Relaxed structures: Ba4Au3Zn

In Ba4Au3Zn, one Zn atom in 4 was replaced by Ga or In. All runs used one cell of 32 atoms, in which the atoms and the lattice relaxed.

Ba4Au3Zn (Pmm2), relaxed in r2SCAN:
{"group": "Pmm2", "cell": {"a": 4.575, "b": 4.883, "c": 12.264}, "sites": [["Au", "1a", 0, 0, 0.7161], ["Au", "1b", 0, 0.5, 0.5641], ["Au", "1c", 0.5, 0, 0.1989], ["Ba", "1a", 0, 0, 0.0011], ["Ba", "1b", 0, 0.5, 0.2832], ["Ba", "1c", 0.5, 0, 0.5052], ["Ba", "1d", 0.5, 0.5, 0.7735], ["Zn", "1d", 0.5, 0.5, 0.0835]]}

Ba4Au3Zn (Pmm2), relaxed in PBEsol:
{"group": "Pmm2", "cell": {"a": 4.502, "b": 4.786, "c": 12.04}, "sites": [["Au", "1a", 0, 0, 0.7138], ["Au", "1b", 0, 0.5, 0.5667], ["Au", "1c", 0.5, 0, 0.1985], ["Ba", "1a", 0, 0, 0.9999], ["Ba", "1b", 0, 0.5, 0.2845], ["Ba", "1c", 0.5, 0, 0.5039], ["Ba", "1d", 0.5, 0.5, 0.7747], ["Zn", "1d", 0.5, 0.5, 0.0834]]}

Ba4Au3Zn (Pmm2), relaxed in r2SCAN+SOC:
{"group": "Pmm2", "cell": {"a": 4.578, "b": 4.856, "c": 12.211}, "sites": [["Au", "1a", 0, 0, 0.7147], ["Au", "1b", 0, 0.5, 0.565], ["Au", "1c", 0.5, 0, 0.1978], ["Ba", "1a", 0, 0, 0.0002], ["Ba", "1b", 0, 0.5, 0.2848], ["Ba", "1c", 0.5, 0, 0.505], ["Ba", "1d", 0.5, 0.5, 0.7725], ["Zn", "1d", 0.5, 0.5, 0.0857]]}

Ba4Au3Zn (Pmm2), relaxed in HSE12s:
{"group": "Pmm2", "cell": {"a": 4.627, "b": 4.92, "c": 12.543}, "sites": [["Au", "1a", 0, 0, 0.5666], ["Au", "1b", 0, 0.5, 0.7138], ["Au", "1d", 0.5, 0.5, 0.1969], ["Ba", "1a", 0, 0, 0.2843], ["Ba", "1b", 0, 0.5, 0.0003], ["Ba", "1c", 0.5, 0, 0.7727], ["Ba", "1d", 0.5, 0.5, 0.5071], ["Zn", "1c", 0.5, 0, 0.0841]]}

Ga substituting for Zn in Ba4Au3Zn (Pmm2), 1 in 4, relaxed in r2SCAN:
{"group": "Fmm2", "cell": {"a": 9.775, "b": 18.296, "c": 24.498}, "sites": [["Au", "8b", 0.25, 0.25, 0.2749], ["Au", "8c", 0, 0.1247, 0.0934], ["Au", "8c", 0, 0.1255, 0.5926], ["Au", "8d", 0.2482, 0, 0.7755], ["Au", "16e", 0.2497, 0.1252, 0.017], ["Ba", "4a", 0, 0, 0.4871], ["Ba", "4a", 0, 0, 0.9886], ["Ba", "8b", 0.25, 0.25, 0.1229], ["Ba", "8c", 0, 0.1231, 0.2344], ["Ba", "8c", 0, 0.125, 0.7325], ["Ba", "8c", 0, 0.2495, 0.9883], ["Ba", "8d", 0.2488, 0, 0.622], ["Ba", "16e", 0.2481, 0.1249, 0.3745], ["Ga", "4a", 0, 0, 0.3377], ["Zn", "4a", 0, 0, 0.8307], ["Zn", "8c", 0, 0.2496, 0.8327]]}

Ga substituting for Zn in Ba4Au3Zn (Pmm2), 1 in 4, relaxed in PBEsol:
{"group": "Fmm2", "cell": {"a": 9.576, "b": 18.01, "c": 24.06}, "sites": [["Au", "8b", 0.25, 0.25, 0.2248], ["Au", "8c", 0, 0.1249, 0.4082], ["Au", "8c", 0, 0.1253, 0.9086], ["Au", "8d", 0.2495, 0, 0.2241], ["Au", "16e", 0.2497, 0.1252, 0.4817], ["Ba", "4a", 0, 0, 0.0131], ["Ba", "4a", 0, 0, 0.5122], ["Ba", "8b", 0.25, 0.25, 0.3767], ["Ba", "8c", 0, 0.1241, 0.2668], ["Ba", "8c", 0, 0.125, 0.7679], ["Ba", "8c", 0, 0.2499, 0.5123], ["Ba", "8d", 0.2493, 0, 0.8773], ["Ba", "16e", 0.2488, 0.1251, 0.1248], ["Ga", "4a", 0, 0, 0.1634], ["Zn", "4a", 0, 0, 0.6688], ["Zn", "8c", 0, 0.2499, 0.6671]]}

Ga substituting for Zn in Ba4Au3Zn (Pmm2), 1 in 4, relaxed in HSE06:
{"group": "Fmm2", "cell": {"a": 9.842, "b": 18.417, "c": 24.899}, "sites": [["Au", "8b", 0.25, 0.25, 0.2758], ["Au", "8c", 0, 0.1247, 0.092], ["Au", "8c", 0, 0.1254, 0.5913], ["Au", "8d", 0.2491, 0, 0.2769], ["Au", "16e", 0.2499, 0.1251, 0.0182], ["Ba", "4a", 0, 0, 0.4869], ["Ba", "4a", 0, 0, 0.9889], ["Ba", "8b", 0.25, 0.25, 0.1224], ["Ba", "8c", 0, 0.123, 0.2343], ["Ba", "8c", 0, 0.1248, 0.7324], ["Ba", "8c", 0, 0.2495, 0.9883], ["Ba", "8d", 0.2489, 0, 0.6214], ["Ba", "16e", 0.2477, 0.1244, 0.3745], ["Ga", "4a", 0, 0, 0.3371], ["Zn", "4a", 0, 0, 0.8301], ["Zn", "8c", 0, 0.2495, 0.8325]]}

Ga substituting for Zn in Ba4Au3Zn (Pmm2), 1 in 4, relaxed in HSE12s:
{"group": "Fmm2", "cell": {"a": 9.861, "b": 18.465, "c": 24.986}, "sites": [["Au", "8b", 0.25, 0.25, 0.2758], ["Au", "8c", 0, 0.1247, 0.0919], ["Au", "8c", 0, 0.1254, 0.5912], ["Au", "8d", 0.2488, 0, 0.2769], ["Au", "16e", 0.25, 0.1251, 0.0184], ["Ba", "4a", 0, 0, 0.4869], ["Ba", "4a", 0, 0, 0.9889], ["Ba", "8b", 0.25, 0.25, 0.1222], ["Ba", "8c", 0, 0.1231, 0.2342], ["Ba", "8c", 0, 0.1247, 0.7323], ["Ba", "8c", 0, 0.2494, 0.9884], ["Ba", "8d", 0.249, 0, 0.6213], ["Ba", "16e", 0.2475, 0.1245, 0.3746], ["Ga", "4a", 0, 0, 0.337], ["Zn", "4a", 0, 0, 0.8303], ["Zn", "8c", 0, 0.2493, 0.8326]]}

In substituting for Zn in Ba4Au3Zn (Pmm2), 1 in 4, relaxed in r2SCAN:
{"group": "Fmm2", "cell": {"a": 9.843, "b": 18.296, "c": 24.574}, "sites": [["Au", "8b", 0.25, 0.25, 0.2743], ["Au", "8c", 0, 0.1249, 0.093], ["Au", "8c", 0, 0.1255, 0.5933], ["Au", "8d", 0.2421, 0, 0.7741], ["Au", "16e", 0.248, 0.1255, 0.0172], ["Ba", "4a", 0, 0, 0.4896], ["Ba", "4a", 0, 0, 0.9892], ["Ba", "8b", 0.25, 0.25, 0.122], ["Ba", "8c", 0, 0.1247, 0.2327], ["Ba", "8c", 0, 0.1259, 0.7323], ["Ba", "8c", 0, 0.2487, 0.4889], ["Ba", "8d", 0.2488, 0, 0.6223], ["Ba", "16e", 0.2458, 0.1271, 0.8748], ["In", "4a", 0, 0, 0.3404], ["Zn", "4a", 0, 0, 0.8303], ["Zn", "8c", 0, 0.2481, 0.3325]]}

In substituting for Zn in Ba4Au3Zn (Pmm2), 1 in 4, relaxed in PBEsol:
{"group": "Fmm2", "cell": {"a": 9.648, "b": 17.995, "c": 24.119}, "sites": [["Au", "8b", 0.25, 0.25, 0.2254], ["Au", "8c", 0, 0.125, 0.4085], ["Au", "8c", 0, 0.1255, 0.908], ["Au", "8d", 0.2434, 0, 0.7259], ["Au", "16e", 0.2486, 0.1255, 0.4814], ["Ba", "4a", 0, 0, 0.0107], ["Ba", "4a", 0, 0, 0.5114], ["Ba", "8b", 0.25, 0.25, 0.3774], ["Ba", "8c", 0, 0.1251, 0.2684], ["Ba", "8c", 0, 0.126, 0.7682], ["Ba", "8c", 0, 0.2486, 0.0117], ["Ba", "8d", 0.2491, 0, 0.8771], ["Ba", "16e", 0.2448, 0.1271, 0.6245], ["In", "4a", 0, 0, 0.1603], ["Zn", "4a", 0, 0, 0.6693], ["Zn", "8c", 0, 0.2474, 0.1674]]}

In substituting for Zn in Ba4Au3Zn (Pmm2), 1 in 4, relaxed in r2SCAN+SOC:
{"group": "Fmm2", "cell": {"a": 9.775, "b": 18.327, "c": 24.486}, "sites": [["Au", "8b", 0.25, 0.25, 0.2748], ["Au", "8c", 0, 0.125, 0.0924], ["Au", "8c", 0, 0.1256, 0.5926], ["Au", "8d", 0.2423, 0, 0.7745], ["Au", "16e", 0.2481, 0.1255, 0.0182], ["Ba", "4a", 0, 0, 0.4899], ["Ba", "4a", 0, 0, 0.9898], ["Ba", "8b", 0.25, 0.25, 0.1223], ["Ba", "8c", 0, 0.1245, 0.232], ["Ba", "8c", 0, 0.1259, 0.7315], ["Ba", "8c", 0, 0.2486, 0.4895], ["Ba", "8d", 0.2487, 0, 0.6224], ["Ba", "16e", 0.2457, 0.127, 0.8753], ["In", "4a", 0, 0, 0.3395], ["Zn", "4a", 0, 0, 0.829], ["Zn", "8c", 0, 0.2481, 0.3311]]}

In substituting for Zn in Ba4Au3Zn (Pmm2), 1 in 4, relaxed in HSE06:
{"group": "Fmm2", "cell": {"a": 9.902, "b": 18.429, "c": 24.981}, "sites": [["Au", "8b", 0.25, 0.25, 0.2752], ["Au", "8c", 0, 0.1248, 0.0918], ["Au", "8c", 0, 0.1255, 0.5918], ["Au", "8d", 0.2439, 0, 0.7752], ["Au", "16e", 0.2485, 0.1254, 0.0187], ["Ba", "4a", 0, 0, 0.4888], ["Ba", "4a", 0, 0, 0.9896], ["Ba", "8b", 0.25, 0.25, 0.1217], ["Ba", "8c", 0, 0.1243, 0.2328], ["Ba", "8c", 0, 0.1256, 0.732], ["Ba", "8c", 0, 0.2491, 0.4889], ["Ba", "8d", 0.2489, 0, 0.6218], ["Ba", "16e", 0.2464, 0.1265, 0.8747], ["In", "4a", 0, 0, 0.34], ["Zn", "4a", 0, 0, 0.8295], ["Zn", "8c", 0, 0.2483, 0.3322]]}

In substituting for Zn in Ba4Au3Zn (Pmm2), 1 in 4, relaxed in HSE12s:
{"group": "Fmm2", "cell": {"a": 9.919, "b": 18.481, "c": 25.068}, "sites": [["Au", "8b", 0.25, 0.25, 0.2752], ["Au", "8c", 0, 0.1248, 0.0917], ["Au", "8c", 0, 0.1254, 0.5916], ["Au", "8d", 0.2442, 0, 0.7753], ["Au", "16e", 0.2487, 0.1253, 0.0188], ["Ba", "4a", 0, 0, 0.4888], ["Ba", "4a", 0, 0, 0.9896], ["Ba", "8b", 0.25, 0.25, 0.1216], ["Ba", "8c", 0, 0.1244, 0.2327], ["Ba", "8c", 0, 0.1256, 0.7319], ["Ba", "8c", 0, 0.2492, 0.489], ["Ba", "8d", 0.2489, 0, 0.6216], ["Ba", "16e", 0.2466, 0.1265, 0.8748], ["In", "4a", 0, 0, 0.3398], ["Zn", "4a", 0, 0, 0.8298], ["Zn", "8c", 0, 0.2485, 0.3323]]}
